Relaxed structures: In0.4375Ga0.5625P0.1875Sb0.8125/In0.75Ga0.25As0.5625Sb0.4375 on In0.1875Ga0.8125Sb(001)

Each layer is strained to the substrate's lattice, and an alloy is one quasirandom cell.

Bulk In0.4375Ga0.5625P0.1875Sb0.8125, strained in its (001) plane (9 Ga, 7 In, 3 P and 13 Sb atoms), relaxed in r2SCAN+rVV10:
32
Lattice="8.7497 0 0 0 8.7497 0 0 0 12.2838" pbc="T T T"
In 8.741 4.44 0.75
In 4.38 4.425 0.751
In 0.139 8.679 0.86
Ga 4.222 8.673 0.88
P 2.292 8.628 2.297
Sb 2.186 4.481 2.412
Sb 6.46 8.732 2.384
Sb 6.56 4.373 2.513
In 2.223 2.013 3.759
Ga 2.234 6.739 3.761
Ga 6.518 2.134 3.994
Ga 6.532 6.601 3.964
Sb 0.078 6.692 5.301
Sb 8.743 2.069 5.445
Sb 4.302 6.594 5.41
Sb 4.363 2.18 5.552
In 0.152 4.434 6.961
Ga 4.21 4.442 6.981
Ga 0.165 8.695 6.993
Ga 4.223 8.704 6.994
P 2.199 8.651 8.331
Sb 6.566 8.656 8.315
P 2.297 4.485 8.418
Sb 6.456 4.473 8.438
In 2.233 2.169 9.708
Ga 2.232 6.594 9.696
Ga 6.528 6.63 9.95
In 6.52 2.127 9.975
Sb 0.056 6.591 11.269
Sb 4.321 6.684 11.396
Sb 0.079 2.16 11.48
Sb 4.286 2.049 11.604

Bulk In0.75Ga0.25As0.5625Sb0.4375, strained in its (001) plane (9 As, 4 Ga, 12 In and 7 Sb atoms), relaxed in r2SCAN+rVV10:
32
Lattice="8.7497 0 0 0 8.7497 0 0 0 12.3016" pbc="T T T"
In 0.135 8.664 0.799
In 4.245 8.672 0.831
In 0.017 4.445 0.901
Ga 4.342 4.438 0.927
As 6.459 4.433 2.27
As 2.277 4.324 2.362
Sb 6.57 8.714 2.354
As 2.183 0.067 2.454
Ga 2.172 2.22 3.766
In 6.605 2.321 3.838
In 2.228 6.545 3.857
In 6.499 6.447 3.961
As 0.134 2.245 5.208
As 0.021 6.524 5.289
Sb 4.27 2.211 5.421
As 4.329 6.529 5.481
In 0.02 0.012 6.695
In 0.123 4.382 6.802
Ga 4.351 8.639 6.806
Ga 4.261 4.476 6.893
Sb 6.493 4.42 8.323
As 2.271 4.453 8.337
Sb 6.485 8.681 8.347
Sb 2.261 8.693 8.38
In 2.251 2.318 9.84
In 6.506 2.19 9.955
In 2.221 6.443 10.073
In 6.524 6.526 10.178
Sb 0.041 2.213 11.518
As 0.043 6.519 11.578
Sb 4.336 2.304 11.668
As 4.323 6.426 11.715

A superlattice of the two layers (15 As, 19 Ga, 29 In, 4 P and 29 Sb atoms), relaxed in r2SCAN:
96
Lattice="8.7497 0 0 0 8.7497 0 0 0 36.8833" pbc="T T T"
In 0.01 4.34 0.713
In 0.104 0.005 0.761
In 4.377 4.442 0.808
Ga 4.241 8.667 0.865
P 2.265 8.647 2.23
Sb 6.469 0.023 2.365
Sb 2.163 4.463 2.421
Sb 6.59 4.341 2.505
In 2.226 1.993 3.747
Ga 2.202 6.758 3.717
Ga 6.553 6.605 3.912
Ga 6.521 2.136 4.005
Sb 4.301 6.598 5.349
Sb 0.074 6.698 5.289
Sb 0 2.066 5.438
Sb 4.361 2.178 5.542
In 0.149 4.435 6.946
Ga 4.209 4.452 6.955
Ga 0.164 8.695 6.981
Ga 4.222 8.695 6.963
P 2.202 8.649 8.305
Sb 6.562 8.653 8.291
P 2.298 4.486 8.398
Sb 6.452 4.474 8.429
In 2.238 2.162 9.697
Ga 2.234 6.599 9.669
Ga 6.528 6.638 9.933
In 6.519 2.116 9.964
Sb 0.064 6.608 11.243
Sb 4.313 6.696 11.37
Sb 0.083 2.141 11.475
Sb 4.287 2.025 11.601
In 4.376 4.429 12.98
In 8.748 4.451 12.987
In 0.153 8.661 13.164
Ga 4.209 8.652 13.183
Sb 2.192 4.489 14.648
P 2.296 8.612 14.641
Sb 6.558 4.403 14.718
Sb 6.457 8.703 14.67
In 2.225 2.053 16.042
Ga 2.246 6.685 16.092
Ga 6.527 2.169 16.17
Ga 6.526 6.569 16.262
Sb 0.068 6.611 17.61
Sb 8.697 2.151 17.651
Sb 4.425 2.27 17.754
Sb 4.321 6.503 17.76
In 0.043 4.391 19.323
In 4.286 0.026 19.376
Ga 4.336 4.368 19.37
In 0.098 8.742 19.383
As 6.473 4.414 20.716
As 2.28 4.288 20.829
Sb 6.563 8.735 20.945
As 2.195 0.109 20.966
Ga 2.174 2.231 22.298
In 2.232 6.539 22.318
In 6.61 2.36 22.373
In 6.501 6.412 22.45
As 0.139 2.256 23.739
As 0.031 6.515 23.775
Sb 4.273 2.225 23.945
As 4.325 6.517 23.967
In 0.022 0.004 25.197
In 0.126 4.393 25.32
Ga 4.354 8.631 25.305
Ga 4.259 4.484 25.406
Sb 6.489 4.427 26.833
As 2.275 4.461 26.848
Sb 2.265 8.691 26.89
Sb 6.484 8.676 26.856
In 2.257 2.328 28.345
In 6.492 2.192 28.462
In 2.224 6.437 28.588
In 6.521 6.523 28.694
Sb 0.039 2.234 30.015
As 0.042 6.493 30.083
Sb 4.328 2.314 30.191
As 4.32 6.415 30.239
In 0.157 8.662 31.552
In 4.217 8.669 31.635
In -0.001 4.441 31.745
Ga 4.346 4.439 31.78
Sb 6.588 8.722 33.07
As 2.265 4.328 33.212
As 6.454 4.434 33.162
As 2.153 0.049 33.259
Ga 2.139 2.197 34.578
In 6.622 2.246 34.651
In 2.204 6.553 34.718
In 6.514 6.541 34.765
As 0.128 2.182 36.057
Sb 4.259 2.081 36.181
As 8.743 6.548 36.173
As 4.352 6.668 36.285
